Relaxed structures from a DFT study of one CH4 molecule in amorphous SiOCN with 11% H (modelled as Si40O40N18C10H14)

They can include metastable forms, forms that only their symmetry keeps from distorting, and reference structures, such as a clean host or a free molecule. Many lattices were held, and may come from another functional. Learned potentials proposed many of the starting structures, and made any amorphous part.

A cell of the film with one added CH4 (11 C, 18 H, 18 N, 40 O and 40 Si atoms), relaxed in r2SCAN+rVV10:
127
Lattice="11.5815 -0.0167 -0.0418 -0.0167 11.3919 0.1708 -0.0417 0.1703 11.4235" pbc="T T T"
Si 0.803 3.095 0.305
Si 3.908 7.577 0.279
Si 6.079 5.608 0.438
O 5.463 7.097 0.457
N 6.763 2.417 0.744
Si 4.005 10.446 0.661
O 5.377 11.362 0.762
Si 5.272 1.574 0.959
Si 11.051 5.586 1.008
O 0.931 6.273 1.02
N 1.983 2.105 1.059
H 8.258 8.888 1.288
N 11.374 3.898 1.356
N 2.998 4.662 1.711
H 9.391 10.183 1.747
N 3.084 7.476 1.785
Si 7.234 3.53 2.036
O 8.838 3.617 1.96
N 6.426 5.068 2.013
C 8.51 9.619 2.062
Si 2.094 6.1 2.186
H 7.671 10.303 2.214
Si 2.864 2.973 2.309
N 10.305 6.415 2.297
H 9.289 6.493 2.305
N 3.695 10.137 2.31
H 6.176 8.199 2.415
H 11.236 1.146 2.626
Si 10.304 3.274 2.575
C 4.403 1.79 2.736
Si 3.8 8.496 2.923
H 8.73 9.115 3.005
N 10.56 1.684 3.175
C 5.514 7.833 3.212
Si 3.645 0.085 3.259
Si 5.997 6 3.423
O 6.92 2.968 3.512
O 1.949 3.173 3.646
O 10.454 4.279 3.836
Si 10.945 5.841 3.79
O 2.155 0.381 3.906
C 1.297 5.964 3.921
O 4.892 5 4.143
H 5.929 8.295 4.118
Si 5.73 2.172 4.263
N 2.849 8.472 4.314
H 7.901 7.179 4.351
O 6.427 0.74 4.593
H 8.11 5.433 4.593
C 7.383 6.25 4.607
Si 10.244 0.926 4.694
Si 1.717 4.312 4.804
O 4.321 10.746 4.754
O 8.942 11.326 4.887
O 10.203 6.487 5.066
Si 1.79 7.381 5.064
O -0.007 0.164 5.27
Si 1.594 0.131 5.425
Si 3.494 9.547 5.463
H 11.051 3.603 5.584
O 0.46 8.15 5.611
O 3.052 4.298 5.732
Si 4.631 4.541 5.696
Si 7.499 11.361 5.683
O 9.817 1.953 5.873
N 5.458 2.963 5.856
N 7.189 9.707 5.912
C 0.443 3.847 6.028
H 6.202 9.456 6.001
O 2.172 10.124 6.187
Si 10.735 7.464 6.259
O 4.571 8.726 6.34
H 0.859 2.906 6.423
Si 6.799 6.24 6.362
O 2.595 6.983 6.446
O 2.208 1.112 6.58
N 5.093 5.98 6.618
O 9.621 8.59 6.579
O 7.39 4.811 6.829
Si 4.075 7.31 7.07
Si 8.105 8.859 7.081
C 7.487 0.852 7.213
O 7.307 7.458 7.308
Si 9.22 1.706 7.366
Si 5.953 2.085 7.392
Si 0.298 4.788 7.59
C 11.077 6.423 7.725
O 4.569 1.323 7.817
O 8.974 3.176 7.903
Si 3.006 0.851 8.012
O 1.84 4.931 8.094
Si 7.784 4.183 8.238
H 10.1 6.265 8.195
O 10.492 1.185 8.35
H 0.111 6.984 8.498
O 8.209 9.729 8.465
N 4.086 7.967 8.647
O 11.363 3.657 8.663
O 3.2 10.688 8.694
O 3.902 3.851 8.813
Si 7.234 11.007 8.852
C 6.513 3.096 9.047
O 8.521 5.396 9.018
Si 2.304 3.753 9.086
O 5.746 10.314 9.056
C 1.946 1.886 9.194
Si 0.032 2.126 9.187
H 3.683 7.327 9.335
Si 4.285 9.58 9.279
Si 4.991 3.513 9.967
H 8.983 0.419 10.166
C 7.887 0.525 10.231
Si 7.518 2.354 10.559
Si 8.792 5.083 10.571
O 8.755 3.448 10.708
N 1.886 4.216 10.699
O 11.4 2.246 10.768
O 3.048 6.623 10.861
Si 2.691 1.652 10.978
N 4.303 2.261 10.988
N 4.891 4.834 11.029
N 4.033 9.293 11.005
O 10.155 5.795 11.055
O 7.518 5.787 11.237
H 7.574 11.361 11.3
Si 3.19 5.076 11.427
O 2.746 11.467 11.449

A cell of the film with one added CH4 (11 C, 18 H, 18 N, 40 O and 40 Si atoms), relaxed in r2SCAN+rVV10:
127
Lattice="11.5815 -0.0167 -0.0418 -0.0167 11.3919 0.1708 -0.0417 0.1703 11.4235" pbc="T T T"
Si 0.804 3.091 0.306
Si 3.905 7.579 0.279
Si 6.075 5.609 0.437
O 5.46 7.098 0.456
N 6.766 2.422 0.743
Si 4.006 10.449 0.66
O 5.38 11.363 0.764
Si 5.275 1.576 0.959
Si 11.046 5.582 1.01
O 0.923 6.277 1.026
N 1.989 2.104 1.057
N 11.37 3.894 1.353
H 0.406 9.063 1.541
H 10.56 10.096 1.644
N 2.995 4.664 1.711
N 3.081 7.478 1.785
O 8.836 3.65 1.95
H 0.631 10.789 1.89
Si 7.233 3.539 2.034
N 6.418 5.073 2.015
C -0.014 9.924 2.064
Si 2.092 6.101 2.188
Si 2.864 2.973 2.31
H 9.275 6.448 2.316
N 10.294 6.402 2.303
N 3.694 10.142 2.309
H 6.18 8.211 2.418
H 10.983 1.044 2.515
Si 10.295 3.273 2.57
C 4.408 1.794 2.735
Si 3.797 8.501 2.921
H 11.52 9.688 3.093
N 10.503 1.677 3.159
C 5.513 7.841 3.211
Si 3.65 0.09 3.26
Si 5.994 6.006 3.424
O 6.926 2.972 3.51
O 1.95 3.175 3.647
O 10.465 4.264 3.838
Si 10.944 5.831 3.793
O 2.166 0.395 3.91
C 1.295 5.964 3.923
O 4.889 5.007 4.144
H 5.919 8.299 4.123
Si 5.736 2.176 4.262
N 2.847 8.474 4.313
H 7.901 7.185 4.354
O 6.433 0.744 4.593
H 8.105 5.438 4.597
C 7.38 6.257 4.608
Si 10.234 0.924 4.689
Si 1.717 4.311 4.806
O 4.325 10.744 4.753
O 8.946 11.306 4.894
O 10.204 6.473 5.072
Si 1.786 7.383 5.062
O -0.007 0.181 5.266
Si 1.593 0.142 5.421
Si 3.489 9.551 5.462
H 11.053 3.595 5.593
O 0.453 8.151 5.606
O 3.052 4.298 5.735
Si 4.63 4.543 5.696
Si 7.499 11.359 5.684
O 9.808 1.955 5.863
N 5.461 2.967 5.854
N 7.18 9.708 5.918
C 0.445 3.846 6.034
H 6.193 9.459 6.014
O 2.166 10.129 6.181
Si 10.732 7.461 6.258
O 4.563 8.729 6.342
H 0.866 2.907 6.43
Si 6.794 6.244 6.364
O 2.589 6.985 6.446
O 2.21 1.116 6.581
N 5.088 5.983 6.619
O 9.615 8.584 6.576
O 7.387 4.817 6.83
Si 4.068 7.313 7.07
Si 8.102 8.86 7.082
C 7.488 0.853 7.213
O 7.301 7.461 7.311
Si 9.22 1.709 7.361
Si 5.955 2.087 7.391
Si 0.299 4.79 7.593
C 11.075 6.423 7.727
O 4.57 1.324 7.815
O 8.975 3.182 7.895
Si 3.007 0.854 8.011
O 1.841 4.936 8.097
Si 7.784 4.186 8.236
H 10.094 6.263 8.188
O 10.492 1.189 8.345
H 0.102 6.985 8.505
O 8.211 9.731 8.466
N 4.081 7.969 8.648
O 11.366 3.659 8.668
O 3.201 10.689 8.691
O 3.902 3.852 8.813
Si 7.234 11.008 8.851
C 6.515 3.098 9.046
O 8.52 5.397 9.02
Si 2.304 3.755 9.086
O 5.746 10.314 9.056
C 1.948 1.887 9.193
Si 0.033 2.126 9.187
H 3.679 7.328 9.336
Si 4.284 9.582 9.278
Si 4.992 3.515 9.965
H 8.983 0.422 10.164
C 7.888 0.526 10.233
Si 7.518 2.356 10.557
Si 8.792 5.081 10.572
O 8.76 3.444 10.703
N 1.885 4.215 10.7
O 11.402 2.239 10.769
O 3.043 6.624 10.862
Si 2.695 1.655 10.976
N 4.308 2.261 10.985
N 4.887 4.835 11.029
N 4.032 9.295 11.006
O 10.153 5.796 11.056
O 7.515 5.778 11.239
H 7.573 11.36 11.3
Si 3.186 5.077 11.428
O 2.749 11.468 11.444

A cell of the film with one added CH4 (11 C, 18 H, 18 N, 40 O and 40 Si atoms), relaxed in r2SCAN+rVV10:
127
Lattice="11.5815 -0.0167 -0.0418 -0.0167 11.3919 0.1708 -0.0417 0.1703 11.4235" pbc="T T T"
Si 0.793 3.091 0.31
Si 3.89 7.569 0.288
H 7.344 9.012 0.325
Si 6.063 5.592 0.445
O 5.438 7.076 0.474
N 6.748 2.412 0.744
Si 3.994 10.439 0.672
C 8.29 8.795 0.826
O 5.369 11.352 0.77
Si 5.262 1.565 0.964
Si 11.041 5.566 1.018
O 0.919 6.273 1.006
N 1.97 2.101 1.067
H 8.226 7.787 1.24
N 11.362 3.893 1.369
H 8.463 9.522 1.624
N 2.979 4.66 1.714
N 3.061 7.475 1.791
Si 7.227 3.514 2.044
O 8.831 3.544 1.973
N 6.419 5.049 2.016
Si 2.074 6.097 2.191
H 10.072 7.34 2.169
Si 2.855 2.971 2.315
N 10.252 6.35 2.321
N 3.683 10.13 2.32
H 6.176 8.2 2.43
Si 10.299 3.248 2.584
H 11.37 1.197 2.719
C 4.39 1.784 2.741
Si 3.792 8.486 2.93
N 10.595 1.669 3.194
C 5.505 7.823 3.215
Si 3.632 0.079 3.267
Si 5.999 5.989 3.424
O 6.906 2.957 3.521
O 1.942 3.168 3.654
O 10.455 4.276 3.822
Si 10.925 5.833 3.807
O 2.14 0.372 3.917
C 1.292 5.959 3.937
O 4.889 4.994 4.147
H 5.908 8.275 4.132
Si 5.716 2.165 4.273
H 7.902 7.167 4.333
N 2.847 8.464 4.325
O 6.411 0.733 4.606
H 8.107 5.428 4.583
C 7.381 6.245 4.608
Si 10.244 0.91 4.704
Si 1.713 4.309 4.812
O 4.31 10.743 4.762
O 8.928 11.327 4.873
O 10.199 6.494 5.081
Si 1.791 7.37 5.078
O -0.015 0.139 5.287
Si 1.587 0.117 5.439
Si 3.491 9.54 5.472
H 11.043 3.597 5.583
O 0.462 8.147 5.621
O 3.048 4.293 5.74
Si 4.628 4.539 5.7
Si 7.492 11.358 5.688
O 9.815 1.935 5.885
N 5.45 2.959 5.864
N 7.19 9.703 5.921
C 0.433 3.841 6.031
H 6.204 9.447 6.007
O 2.171 10.113 6.201
Si 10.738 7.465 6.276
O 4.571 8.723 6.349
H 0.846 2.898 6.426
Si 6.801 6.236 6.361
O 2.595 6.979 6.463
O 2.201 1.102 6.591
N 5.093 5.977 6.623
O 9.627 8.594 6.598
O 7.39 4.807 6.831
Si 4.078 7.306 7.079
Si 8.106 8.856 7.091
C 7.48 0.846 7.22
O 7.31 7.453 7.31
Si 9.212 1.697 7.376
Si 5.945 2.082 7.399
Si 0.289 4.778 7.595
C 11.078 6.418 7.738
O 4.562 1.315 7.825
O 8.965 3.168 7.91
Si 3 0.843 8.023
O 1.831 4.918 8.096
Si 7.779 4.181 8.243
H 10.101 6.266 8.21
O 10.481 1.175 8.363
H 0.121 6.97 8.509
O 8.205 9.726 8.477
O 11.354 3.647 8.667
N 4.092 7.961 8.657
O 3.198 10.68 8.706
O 3.889 3.838 8.818
Si 7.23 11.005 8.861
O 8.526 5.392 9.019
C 6.504 3.097 9.052
Si 2.292 3.742 9.092
O 5.745 10.31 9.075
C 1.935 1.874 9.203
Si 0.022 2.118 9.196
H 3.694 7.318 9.345
Si 4.284 9.574 9.291
Si 4.978 3.504 9.973
H 8.979 0.427 10.178
C 7.883 0.535 10.235
Si 7.509 2.359 10.563
Si 8.782 5.086 10.577
O 8.747 3.451 10.716
N 1.871 4.21 10.703
O 11.387 2.244 10.776
O 3.032 6.62 10.862
Si 2.679 1.642 10.987
N 4.291 2.249 10.992
N 4.87 4.824 11.035
N 4.028 9.285 11.017
O 10.147 5.797 11.062
O 7.49 5.774 11.22
H 7.565 11.382 11.307
Si 3.173 5.073 11.43
H 9.058 9.011 11.517
O 2.732 11.457 11.463

A cell of the film with one added CH4 (11 C, 18 H, 18 N, 40 O and 40 Si atoms), relaxed in r2SCAN+rVV10:
127
Lattice="11.5815 -0.0167 -0.0418 -0.0167 11.3919 0.1708 -0.0417 0.1703 11.4235" pbc="T T T"
Si 0.754 3.12 0.139
Si 3.858 7.602 0.115
Si 6.031 5.633 0.273
O 5.412 7.121 0.296
Si 3.957 10.471 0.498
N 6.715 2.443 0.58
O 5.33 11.386 0.599
Si 5.224 1.597 0.795
Si 11.002 5.611 0.841
N 1.935 2.13 0.894
O 0.882 6.299 0.856
N 11.325 3.923 1.191
N 2.95 4.687 1.545
N 3.035 7.501 1.622
O 8.79 3.641 1.797
N 6.38 5.093 1.849
Si 7.186 3.554 1.872
Si 2.046 6.125 2.022
Si 2.817 2.999 2.143
N 10.253 6.442 2.129
H 9.235 6.493 2.141
N 3.646 10.162 2.147
H 6.138 8.235 2.256
Si 10.257 3.299 2.412
H 11.195 1.176 2.468
C 4.354 1.815 2.571
Si 3.753 8.522 2.759
N 10.514 1.711 3.013
C 5.471 7.862 3.046
Si 3.595 0.11 3.095
O 6.871 2.991 3.348
Si 5.952 6.027 3.258
O 1.902 3.198 3.48
Si 10.896 5.869 3.623
O 2.104 0.406 3.742
O 10.405 4.309 3.67
C 1.248 5.99 3.757
O 4.845 5.03 3.977
H 5.876 8.318 3.961
Si 5.681 2.196 4.1
H 7.86 7.203 4.188
N 2.806 8.494 4.152
O 6.376 0.765 4.434
H 8.063 5.456 4.43
C 7.338 6.276 4.442
Si 10.194 0.949 4.529
Si 1.669 4.335 4.638
O 4.271 10.772 4.591
O 8.891 11.35 4.715
O 10.154 6.52 4.896
Si 1.743 7.404 4.903
O 11.524 0.17 5.065
Si 1.544 0.155 5.261
Si 3.446 9.572 5.301
H 11.005 3.619 5.412
Si 4.584 4.569 5.53
O 0.416 8.174 5.453
Si 7.452 11.386 5.52
O 3.005 4.325 5.565
O 9.766 1.974 5.709
N 5.411 2.991 5.691
H 6.155 9.481 5.846
N 7.142 9.732 5.754
C 0.396 3.863 5.859
O 2.122 10.147 6.023
Si 10.688 7.487 6.096
Si 6.753 6.265 6.199
O 4.522 8.754 6.181
H 0.814 2.921 6.251
O 2.549 7.006 6.285
O 2.161 1.135 6.415
O 9.578 8.615 6.423
N 5.047 6.007 6.454
O 7.343 4.835 6.664
Si 4.028 7.336 6.908
Si 8.061 8.883 6.921
C 7.44 0.876 7.051
O 7.262 7.482 7.146
Si 9.172 1.729 7.203
Si 5.906 2.111 7.227
Si 0.247 4.803 7.42
C 11.02 6.431 7.553
O 4.521 1.35 7.651
O 8.926 3.2 7.739
Si 2.959 0.877 7.847
O 1.789 4.952 7.925
H 10.036 6.27 8.008
Si 7.735 4.207 8.073
O 10.442 1.205 8.186
H 0.039 6.989 8.338
O 8.163 9.754 8.306
O 11.317 3.673 8.496
N 4.036 7.992 8.485
O 3.159 10.714 8.527
O 3.852 3.877 8.65
H 0.697 9.503 8.74
Si 7.187 11.032 8.69
C 6.465 3.121 8.882
Si 2.253 3.777 8.921
O 8.47 5.421 8.853
O 5.701 10.338 8.895
C 1.899 1.908 9.029
Si -0.015 2.144 9.023
Si 4.239 9.605 9.116
H 3.625 7.355 9.171
H 10.716 9.262 9.537
C 0.216 9.357 9.711
Si 4.942 3.538 9.802
H 8.939 0.448 9.998
C 7.844 0.551 10.07
H 0.601 8.445 10.178
Si 7.47 2.38 10.396
Si 8.744 5.111 10.406
H 0.454 10.204 10.359
O 8.706 3.475 10.545
N 1.837 4.241 10.534
O 11.352 2.269 10.604
O 2.997 6.649 10.697
Si 2.644 1.678 10.813
N 4.256 2.287 10.824
N 3.984 9.318 10.842
N 4.842 4.859 10.864
O 10.109 5.819 10.887
O 7.47 5.817 11.071
H 7.534 11.386 11.14
Si 3.141 5.101 11.261
O 2.699 11.493 11.287

A cell of the film with one added CH4 (11 C, 18 H, 18 N, 40 O and 40 Si atoms), relaxed in r2SCAN+rVV10:
127
Lattice="11.5815 -0.0167 -0.0418 -0.0167 11.3919 0.1708 -0.0417 0.1703 11.4235" pbc="T T T"
Si 3.195 4.906 0.149
O 2.757 11.298 0.166
Si 3.872 7.579 0.424
Si 0.772 3.09 0.451
Si 6.042 5.609 0.581
O 5.427 7.098 0.599
Si 3.973 10.449 0.806
N 6.734 2.422 0.887
O 5.347 11.363 0.909
Si 5.243 1.575 1.104
N 1.956 2.104 1.202
Si 11.013 5.582 1.156
O 0.89 6.278 1.172
N 11.337 3.894 1.496
H 0.356 9.1 1.659
H 10.511 10.133 1.777
N 2.962 4.664 1.856
N 3.048 7.478 1.93
H 0.585 10.817 2.047
O 8.803 3.655 2.091
Si 7.2 3.54 2.178
N 6.384 5.073 2.159
C 11.517 9.934 2.157
Si 2.059 6.101 2.333
N 10.262 6.401 2.45
Si 2.831 2.973 2.455
H 9.243 6.444 2.463
N 3.661 10.142 2.455
H 10.903 1.028 2.643
H 6.148 8.211 2.563
Si 10.26 3.273 2.712
C 4.376 1.794 2.88
Si 3.764 8.501 3.066
H 11.462 9.691 3.222
N 10.462 1.675 3.3
Si 3.619 0.09 3.405
C 5.481 7.841 3.355
Si 5.961 6.006 3.568
O 6.895 2.973 3.654
O 1.918 3.174 3.793
Si 10.912 5.827 3.939
O 10.433 4.26 3.983
O 2.135 0.396 4.054
C 1.263 5.963 4.068
O 4.856 5.006 4.288
H 5.887 8.299 4.268
Si 5.704 2.176 4.406
H 7.869 7.183 4.498
N 2.815 8.472 4.459
O 6.401 0.745 4.736
H 8.072 5.436 4.741
Si 10.201 0.924 4.832
C 7.347 6.256 4.752
O 4.293 10.744 4.898
Si 1.684 4.31 4.952
O 8.914 11.304 5.039
O 10.172 6.466 5.22
Si 1.753 7.382 5.208
O 11.542 0.165 5.366
Si 1.561 0.143 5.564
Si 3.456 9.551 5.607
H 11.019 3.599 5.74
O 0.419 8.15 5.749
Si 4.598 4.543 5.84
Si 7.467 11.359 5.829
O 3.019 4.297 5.881
O 9.776 1.955 6.007
N 5.429 2.967 5.998
N 7.146 9.708 6.063
C 0.411 3.847 6.18
H 6.158 9.46 6.159
O 2.133 10.13 6.324
Si 10.698 7.459 6.404
Si 6.761 6.244 6.508
O 4.529 8.729 6.489
H 0.831 2.908 6.576
O 2.555 6.986 6.592
O 2.177 1.117 6.725
O 9.58 8.581 6.719
N 5.055 5.984 6.763
O 7.353 4.817 6.975
Si 4.035 7.312 7.216
Si 8.068 8.859 7.226
C 7.455 0.853 7.358
Si 9.188 1.709 7.505
Si 5.922 2.087 7.535
O 7.266 7.461 7.456
Si 0.266 4.791 7.74
C 11.049 6.428 7.876
O 4.538 1.324 7.959
O 8.943 3.182 8.038
Si 2.975 0.854 8.155
O 1.809 4.934 8.242
Si 7.753 4.186 8.381
H 10.074 6.275 8.352
O 10.46 1.19 8.489
H 0.089 6.991 8.641
O 8.178 9.731 8.609
O 11.332 3.66 8.814
N 4.049 7.968 8.793
O 3.168 10.689 8.835
O 3.87 3.85 8.957
Si 7.201 11.007 8.996
C 6.483 3.098 9.19
Si 2.272 3.754 9.232
O 8.49 5.397 9.164
O 5.714 10.313 9.201
C 1.915 1.887 9.337
Si 0.001 2.127 9.332
Si 4.251 9.582 9.423
H 3.648 7.328 9.482
Si 4.959 3.515 10.11
H 8.951 0.423 10.307
C 7.856 0.526 10.377
Si 7.486 2.355 10.702
Si 8.76 5.08 10.717
O 8.728 3.443 10.847
N 1.852 4.215 10.844
O 11.369 2.238 10.914
O 3.009 6.625 11.007
Si 2.663 1.654 11.121
N 4.276 2.261 11.13
N 4.853 4.835 11.173
O 10.119 5.797 11.202
N 3.998 9.295 11.15
O 7.481 5.775 11.383
H 7.543 11.36 11.445

A cell of the film (10 C, 14 H, 18 N, 40 O and 40 Si atoms), relaxed in r2SCAN+rVV10:
122
Lattice="11.5815 -0.0167 -0.0418 -0.0167 11.3919 0.1708 -0.0417 0.1703 11.4235" pbc="T T T"
Si 0.803 3.095 0.306
Si 3.909 7.574 0.28
Si 6.08 5.604 0.438
O 5.464 7.092 0.458
N 6.761 2.416 0.743
Si 4.003 10.444 0.661
O 5.376 11.359 0.763
Si 5.271 1.571 0.96
Si 11.051 5.585 1.01
O 0.93 6.274 1.023
N 1.983 2.103 1.06
N 11.375 3.898 1.36
N 2.998 4.66 1.711
N 3.087 7.472 1.786
Si 7.235 3.526 2.037
O 8.84 3.606 1.962
N 6.43 5.065 2.014
Si 2.094 6.099 2.187
Si 2.864 2.972 2.309
N 10.3 6.414 2.297
H 9.281 6.463 2.309
N 3.693 10.135 2.311
H 6.189 8.207 2.419
H 11.265 1.157 2.641
Si 10.307 3.271 2.578
C 4.402 1.789 2.736
Si 3.803 8.495 2.922
N 10.572 1.683 3.18
C 5.521 7.835 3.21
Si 3.643 0.084 3.259
Si 6.001 5.999 3.423
O 6.919 2.964 3.513
O 1.95 3.171 3.646
O 10.449 4.281 3.836
Si 10.943 5.841 3.79
O 2.153 0.379 3.908
C 1.296 5.963 3.922
O 4.893 5.003 4.142
H 5.927 8.292 4.123
Si 5.727 2.17 4.265
N 2.855 8.467 4.315
H 7.909 7.175 4.352
O 6.421 0.739 4.598
H 8.11 5.428 4.596
C 7.387 6.248 4.607
Si 10.245 0.919 4.692
Si 1.716 4.31 4.804
O 4.321 10.744 4.754
O 8.936 11.328 4.873
O 10.204 6.487 5.068
Si 1.792 7.379 5.065
O -0.009 0.15 5.268
Si 1.591 0.125 5.425
Si 3.496 9.545 5.464
H 11.05 3.6 5.582
O 0.462 8.15 5.61
O 3.052 4.299 5.731
Si 4.632 4.542 5.695
Si 7.498 11.36 5.681
O 9.822 1.941 5.877
N 5.457 2.964 5.856
N 7.191 9.706 5.914
C 0.442 3.845 6.027
H 6.203 9.456 6.006
O 2.174 10.118 6.187
Si 10.737 7.465 6.26
O 4.573 8.725 6.343
H 0.858 2.903 6.422
Si 6.8 6.239 6.362
O 2.595 6.981 6.448
O 2.202 1.106 6.582
N 5.094 5.981 6.618
O 9.625 8.591 6.583
O 7.388 4.81 6.83
Si 4.075 7.31 7.072
Si 8.108 8.859 7.082
C 7.486 0.849 7.214
O 7.31 7.457 7.306
Si 9.22 1.701 7.368
Si 5.952 2.083 7.391
Si 0.297 4.785 7.589
C 11.08 6.422 7.726
O 4.566 1.321 7.814
O 8.973 3.174 7.898
Si 3.003 0.849 8.013
O 1.84 4.927 8.092
Si 7.783 4.18 8.237
H 10.102 6.267 8.196
O 10.489 1.182 8.356
H 0.115 6.981 8.498
O 8.208 9.728 8.467
N 4.084 7.966 8.648
O 11.362 3.654 8.662
O 3.198 10.686 8.696
O 3.901 3.849 8.814
Si 7.232 11.004 8.852
C 6.513 3.093 9.047
O 8.523 5.392 9.018
Si 2.303 3.751 9.087
O 5.744 10.312 9.056
C 1.945 1.884 9.195
Si 0.031 2.125 9.189
H 3.679 7.326 9.335
Si 4.284 9.579 9.28
Si 4.99 3.51 9.967
H 8.982 0.42 10.163
C 7.887 0.522 10.233
Si 7.516 2.35 10.559
Si 8.794 5.077 10.571
O 8.756 3.442 10.707
N 1.885 4.215 10.7
O 11.399 2.248 10.77
O 3.047 6.621 10.862
Si 2.69 1.65 10.978
N 4.302 2.258 10.988
N 4.89 4.83 11.03
N 4.033 9.29 11.007
O 10.156 5.788 11.055
O 7.519 5.778 11.237
H 7.576 11.357 11.302
Si 3.189 5.074 11.427
O 2.744 11.464 11.45
